Relaxed structures from a DFT study of NiI2 adsorbed on Ni(111)

They can include metastable forms and reference structures, such as a clean host or a free molecule. Learned potentials proposed many of the starting structures, and made any amorphous part.

A slab (I2Ni65, net moment 39.6 μB), relaxed in rev-vdW-DF2 with the first 32 atoms held:
67
Lattice="9.8909 0 0 -4.9455 8.5658 0 0 0 22.5" pbc="T T F"
Ni 0 0 6
Ni 2.473 0 6
Ni 4.946 0 6
Ni 7.418 0 6
Ni -1.236 2.141 6
Ni 1.236 2.141 6
Ni 3.709 2.141 6
Ni 6.182 2.141 6
Ni -2.473 4.283 6
Ni 0 4.283 6
Ni 2.473 4.283 6
Ni 4.946 4.283 6
Ni -3.709 6.424 6
Ni -1.236 6.424 6
Ni 1.236 6.424 6
Ni 3.709 6.424 6
Ni 0 1.428 8.019
Ni 2.473 1.428 8.019
Ni 4.946 1.428 8.019
Ni 7.418 1.428 8.019
Ni -1.236 3.569 8.019
Ni 1.236 3.569 8.019
Ni 3.709 3.569 8.019
Ni 6.182 3.569 8.019
Ni -2.473 5.71 8.019
Ni 0 5.71 8.019
Ni 2.473 5.71 8.019
Ni 4.946 5.71 8.019
Ni -3.709 7.852 8.019
Ni -1.236 7.852 8.019
Ni 1.236 7.852 8.019
Ni 3.709 7.852 8.019
Ni 1.241 0.712 10.026
Ni 3.717 0.714 10.032
Ni 6.188 0.706 10.027
Ni 8.646 0.703 10.047
Ni 7.421 2.85 10.024
Ni 0.004 2.855 10.024
Ni 2.476 2.86 10.027
Ni 4.947 2.855 10.028
Ni -1.23 4.992 10.023
Ni 3.713 4.989 10.043
Ni 6.173 4.985 10.047
Ni -2.468 7.135 10.026
Ni 0.01 7.129 10.026
Ni 2.473 7.136 10.043
Ni 4.948 7.133 10.026
Ni 1.257 5.003 10.072
Ni 1.216 2.131 12.013
Ni 3.683 2.11 12.017
Ni -1.219 2.152 12.024
Ni 6.219 2.156 12.014
Ni -2.448 4.282 12.023
Ni -0.006 4.275 12.03
Ni -3.696 6.431 12.026
Ni -1.253 6.406 12.013
Ni 3.732 6.431 12.012
Ni -0.037 8.547 12.01
Ni -4.925 8.563 12.026
Ni -2.487 8.552 12.031
Ni 7.46 0.016 12.083
Ni 2.459 4.274 12.084
Ni 4.987 4.301 12.083
Ni 1.227 6.409 12.087
Ni 5.016 1.436 13.929
I 3.844 3.596 14.31
I 1.367 7.918 14.318

A slab (I2Ni65, net moment 39.7 μB), relaxed in rev-vdW-DF2 with the first 32 atoms held:
67
Lattice="9.8909 0 0 -4.9455 8.5658 0 0 0 22.5" pbc="T T F"
Ni 0 0 6
Ni 2.473 0 6
Ni 4.946 0 6
Ni 7.418 0 6
Ni -1.236 2.141 6
Ni 1.236 2.141 6
Ni 3.709 2.141 6
Ni 6.182 2.141 6
Ni -2.473 4.283 6
Ni 0 4.283 6
Ni 2.473 4.283 6
Ni 4.946 4.283 6
Ni -3.709 6.424 6
Ni -1.236 6.424 6
Ni 1.236 6.424 6
Ni 3.709 6.424 6
Ni 0 1.428 8.019
Ni 2.473 1.428 8.019
Ni 4.946 1.428 8.019
Ni 7.418 1.428 8.019
Ni -1.236 3.569 8.019
Ni 1.236 3.569 8.019
Ni 3.709 3.569 8.019
Ni 6.182 3.569 8.019
Ni -2.473 5.71 8.019
Ni 0 5.71 8.019
Ni 2.473 5.71 8.019
Ni 4.946 5.71 8.019
Ni -3.709 7.852 8.019
Ni -1.236 7.852 8.019
Ni 1.236 7.852 8.019
Ni 3.709 7.852 8.019
Ni 1.243 0.71 10.024
Ni 3.727 0.702 10.048
Ni 6.187 0.712 10.04
Ni 8.652 0.706 10.044
Ni 2.478 2.846 10.022
Ni 0.004 2.854 10.028
Ni 7.423 2.856 10.033
Ni -1.234 4.998 10.028
Ni 1.242 5.012 10.044
Ni 3.717 4.977 10.01
Ni -2.482 7.13 10.05
Ni 0.003 7.141 10.038
Ni 2.467 7.144 10.018
Ni 4.957 7.138 10.019
Ni 4.953 2.866 10.052
Ni 6.179 5.002 10.051
Ni 3.682 6.373 11.922
Ni 0.026 0.032 12.038
Ni 2.477 0.018 12.028
Ni 1.241 2.141 12.028
Ni 3.705 2.14 12.029
Ni -1.219 2.159 12.035
Ni 6.192 2.154 12.02
Ni 2.464 4.247 12.008
Ni -2.451 4.278 12.029
Ni -0.001 4.269 12.026
Ni -1.237 6.419 12.017
Ni 4.933 0.018 12.078
Ni 7.468 0.03 12.075
Ni 4.943 4.263 12.105
Ni 1.224 6.383 12.073
Ni -3.693 6.455 12.109
Ni 3.903 7.487 13.886
I 1.409 7.808 14.274
I 5.436 5.573 14.392

A slab (I2Ni65, net moment 39.7 μB), relaxed in rev-vdW-DF2 with the first 32 atoms held:
67
Lattice="9.8909 0 0 -4.9455 8.5658 0 0 0 22.5" pbc="T T F"
Ni 0 0 6
Ni 2.473 0 6
Ni 4.946 0 6
Ni 7.418 0 6
Ni -1.236 2.141 6
Ni 1.236 2.141 6
Ni 3.709 2.141 6
Ni 6.182 2.141 6
Ni -2.473 4.283 6
Ni 0 4.283 6
Ni 2.473 4.283 6
Ni 4.946 4.283 6
Ni -3.709 6.424 6
Ni -1.236 6.424 6
Ni 1.236 6.424 6
Ni 3.709 6.424 6
Ni 0 1.428 8.019
Ni 2.473 1.428 8.019
Ni 4.946 1.428 8.019
Ni 7.418 1.428 8.019
Ni -1.236 3.569 8.019
Ni 1.236 3.569 8.019
Ni 3.709 3.569 8.019
Ni 6.182 3.569 8.019
Ni -2.473 5.71 8.019
Ni 0 5.71 8.019
Ni 2.473 5.71 8.019
Ni 4.946 5.71 8.019
Ni -3.709 7.852 8.019
Ni -1.236 7.852 8.019
Ni 1.236 7.852 8.019
Ni 3.709 7.852 8.019
Ni 1.241 0.705 10.022
Ni 6.186 0.715 10.032
Ni 8.659 0.713 10.028
Ni 2.481 2.836 10.01
Ni 0.006 2.871 10.044
Ni 7.421 2.857 10.028
Ni -1.234 5 10.038
Ni 1.231 5.002 10.017
Ni 3.72 4.996 10.019
Ni 6.173 4.989 10.049
Ni -2.454 7.127 10.048
Ni 0.005 7.136 10.039
Ni 2.47 7.13 10.044
Ni 4.952 7.134 10.024
Ni 3.716 0.724 10.052
Ni 4.943 2.861 10.051
Ni 2.446 4.233 11.923
Ni 4.956 0.012 12.02
Ni 7.436 0.017 12.035
Ni 1.228 2.105 12.008
Ni 6.204 2.136 12.029
Ni 8.654 2.127 12.026
Ni 7.417 4.277 12.016
Ni -3.705 6.442 12.027
Ni 3.735 6.455 12.038
Ni -4.941 8.565 12.028
Ni -2.478 8.564 12.029
Ni 3.707 2.122 12.105
Ni -0.012 4.241 12.074
Ni 4.963 4.313 12.107
Ni -1.249 6.442 12.078
Ni 1.285 6.455 12.073
Ni 2.659 5.354 13.887
I 0.167 5.672 14.274
I 4.194 3.441 14.391

A slab (I2Ni65, net moment 39.9 μB), relaxed in rev-vdW-DF2 with the first 32 atoms held:
67
Lattice="9.8909 0 0 -4.9455 8.5658 0 0 0 22.5" pbc="T T F"
Ni 0 0 6
Ni 2.473 0 6
Ni 4.946 0 6
Ni 7.418 0 6
Ni -1.236 2.141 6
Ni 1.236 2.141 6
Ni 3.709 2.141 6
Ni 6.182 2.141 6
Ni -2.473 4.283 6
Ni 0 4.283 6
Ni 2.473 4.283 6
Ni 4.946 4.283 6
Ni -3.709 6.424 6
Ni -1.236 6.424 6
Ni 1.236 6.424 6
Ni 3.709 6.424 6
Ni 0 1.428 8.019
Ni 2.473 1.428 8.019
Ni 4.946 1.428 8.019
Ni 7.418 1.428 8.019
Ni -1.236 3.569 8.019
Ni 1.236 3.569 8.019
Ni 3.709 3.569 8.019
Ni 6.182 3.569 8.019
Ni -2.473 5.71 8.019
Ni 0 5.71 8.019
Ni 2.473 5.71 8.019
Ni 4.946 5.71 8.019
Ni -3.709 7.852 8.019
Ni -1.236 7.852 8.019
Ni 1.236 7.852 8.019
Ni 3.709 7.852 8.019
Ni 1.242 0.712 10.024
Ni 3.72 0.719 10.039
Ni 8.647 0.703 10.045
Ni 2.483 2.849 10.034
Ni 7.414 2.847 10.038
Ni 0.003 2.851 10.026
Ni 4.949 2.85 10.041
Ni -1.234 4.992 10.025
Ni 1.241 5.001 10.036
Ni 3.715 4.992 10.019
Ni 6.178 4.989 10.034
Ni -2.464 7.135 10.026
Ni 0.014 7.133 10.036
Ni 2.471 7.138 10.034
Ni 4.952 7.136 10.018
Ni 6.195 0.716 10.057
Ni 0.029 0.009 12.018
Ni -1.227 2.139 12.026
Ni 1.225 2.132 12.02
Ni -2.446 4.288 12.019
Ni -0.009 4.269 12.021
Ni 2.443 4.259 12.012
Ni -3.687 6.433 12.025
Ni -1.244 6.416 12.021
Ni 3.755 6.447 11.988
Ni -0.015 8.549 12.017
Ni -2.475 8.554 12.022
Ni 7.439 0 12.1
Ni 3.692 2.113 12.081
Ni 6.2 2.143 12.076
Ni 4.971 4.305 12.051
Ni 1.221 6.403 12.086
Ni 3.545 5.108 13.93
I 4.734 2.944 14.321
I 2.211 7.156 14.364

A slab (I2Ni65, net moment 40 μB), relaxed in rev-vdW-DF2 with the first 32 atoms held:
67
Lattice="9.8909 0 0 -4.9455 8.5658 0 0 0 22.5" pbc="T T F"
Ni 0 0 6
Ni 2.473 0 6
Ni 4.946 0 6
Ni 7.418 0 6
Ni -1.236 2.141 6
Ni 1.236 2.141 6
Ni 3.709 2.141 6
Ni 6.182 2.141 6
Ni -2.473 4.283 6
Ni 0 4.283 6
Ni 2.473 4.283 6
Ni 4.946 4.283 6
Ni -3.709 6.424 6
Ni -1.236 6.424 6
Ni 1.236 6.424 6
Ni 3.709 6.424 6
Ni 0 1.428 8.019
Ni 2.473 1.428 8.019
Ni 4.946 1.428 8.019
Ni 7.418 1.428 8.019
Ni -1.236 3.569 8.019
Ni 1.236 3.569 8.019
Ni 3.709 3.569 8.019
Ni 6.182 3.569 8.019
Ni -2.473 5.71 8.019
Ni 0 5.71 8.019
Ni 2.473 5.71 8.019
Ni 4.946 5.71 8.019
Ni -3.709 7.852 8.019
Ni -1.236 7.852 8.019
Ni 1.236 7.852 8.019
Ni 3.709 7.852 8.019
Ni 1.241 0.711 10.024
Ni 3.719 0.719 10.036
Ni 8.65 0.704 10.041
Ni 2.484 2.849 10.036
Ni 4.95 2.846 10.036
Ni 7.413 2.845 10.041
Ni 0.004 2.851 10.026
Ni -1.231 4.993 10.024
Ni 1.243 5 10.036
Ni 3.714 4.994 10.019
Ni 6.185 4.991 10.025
Ni -2.465 7.136 10.026
Ni 0.014 7.135 10.037
Ni 2.473 7.137 10.037
Ni 4.948 7.132 10.027
Ni 6.196 0.716 10.058
Ni 0.028 0.009 12.019
Ni -1.225 2.139 12.025
Ni 1.225 2.133 12.021
Ni -2.443 4.289 12.018
Ni -0.007 4.269 12.021
Ni 2.447 4.26 12.019
Ni 4.984 4.298 12.013
Ni -3.686 6.428 12.026
Ni -1.244 6.418 12.022
Ni 3.75 6.436 12.021
Ni -0.016 8.549 12.015
Ni -2.477 8.554 12.021
Ni 7.436 0.002 12.086
Ni 3.69 2.119 12.081
Ni 6.2 2.146 12.091
Ni 1.213 6.41 12.081
Ni 3.676 4.944 13.938
I 4.804 2.767 14.335
I 2.373 7.028 14.328
